Relaxed point defects in LaInPd (P-62m)

Each is one defect in a periodic cell, named by the atoms that it adds and removes. Nearby atoms may have rearranged, and its site needn't be the most stable one. Unless it was free, the lattice is the bulk crystal's, which may come from another functional.

One interstitial H atom (HIn6La6Pd6), relaxed in r2SCAN with the lattice free:
19
Lattice="-3.8615 -6.6884 0 7.723 0 0 0 0 8.4973" pbc="T T T"
La -0.736 -6.668 0.029
La 2.153 -3.962 0.029
La 6.088 -2.813 0.029
Pd 7.651 -0.022 0.029
In 4.731 -5.09 2.145
Pd 3.789 -2.252 2.121
In 0.86 -1.649 2.145
In 5.776 -0.016 2.145
Pd -0.072 -4.481 2.216
H -0.072 -4.481 4.277
La 2.249 -3.943 4.277
La 6.024 -2.74 4.277
La 3.094 -0.072 4.277
Pd 7.651 -0.022 4.277
Pd -0.072 -4.481 6.339
In 4.732 -5.09 6.41
Pd 3.789 -2.252 6.434
In 0.86 -1.649 6.41
In 5.776 -0.016 6.41
